Relaxed crystal structures

Na2Hg3S4 (Pbca), relaxed in r2SCAN:
{"group": "Pbca", "cell": {"a": 7.448, "b": 14.007, "c": 8.292}, "sites": [["Na", "8c", 0.0668, 0.1081, 0.3811], ["Hg", "4a", 0, 0, 0], ["Hg", "8c", 0.2321, 0.6915, 0.7278], ["S", "8c", 0.0097, 0.7319, 0.3982], ["S", "8c", 0.2373, 0.0152, 0.6552]]}

NaYS2 (R-3m), relaxed in r2SCAN:
{"group": "R-3m", "cell": {"a": 3.976, "c": 19.859}, "sites": [["Na", "3a", 0, 0, 0], ["Y", "3b", 0, 0, 0.5], ["S", "6c", 0, 0, 0.2428]]}

NaHgF3 (Pnma), relaxed in r2SCAN:
{"group": "Pnma", "cell": {"a": 6.054, "b": 8.394, "c": 5.812}, "sites": [["Na", "4c", 0.0556, 0.25, 0.994], ["Hg", "4b", 0, 0, 0.5], ["F", "4c", 0.4008, 0.25, 0.1491], ["F", "8d", 0.3235, 0.0761, 0.6767]]}

NaHgF3 (R3c), relaxed in r2SCAN:
{"group": "R3c", "cell": {"a": 5.846, "c": 14.893}, "sites": [["Na", "6a", 0, 0, 0.288], ["Hg", "6a", 0, 0, 0.0053], ["F", "18b", 0.037, 0.376, 0.0599]]}

Na2HfS3 (C2/m), relaxed in r2SCAN:
{"group": "C2/m", "cell": {"a": 6.619, "b": 11.474, "c": 6.927, "beta": 108.84}, "sites": [["Hf", "4g", 0, 0.1683, 0], ["Na", "2b", 0, 0.5, 0], ["Na", "2c", 0, 0, 0.5], ["Na", "4h", 0, 0.6575, 0.5], ["S", "4i", 0.2117, 0, 0.2202], ["S", "8j", 0.2561, 0.3185, 0.2211]]}

Na3AuS2 (R-3c), relaxed in r2SCAN:
{"group": "R-3c", "cell": {"a": 7.593, "c": 16.685}, "sites": [["Na", "18e", 0.2837, 0, 0.25], ["Au", "6b", 0, 0, 0], ["S", "12c", 0, 0, 0.1383]]}

NaLiS (P4/nmm), relaxed in r2SCAN:
{"group": "P4/nmm", "origin": 2, "cell": {"a": 4.011, "c": 6.496}, "sites": [["Li", "2a", 0.75, 0.25, 0], ["Na", "2c", 0.25, 0.25, 0.6491], ["S", "2c", 0.25, 0.25, 0.217]]}
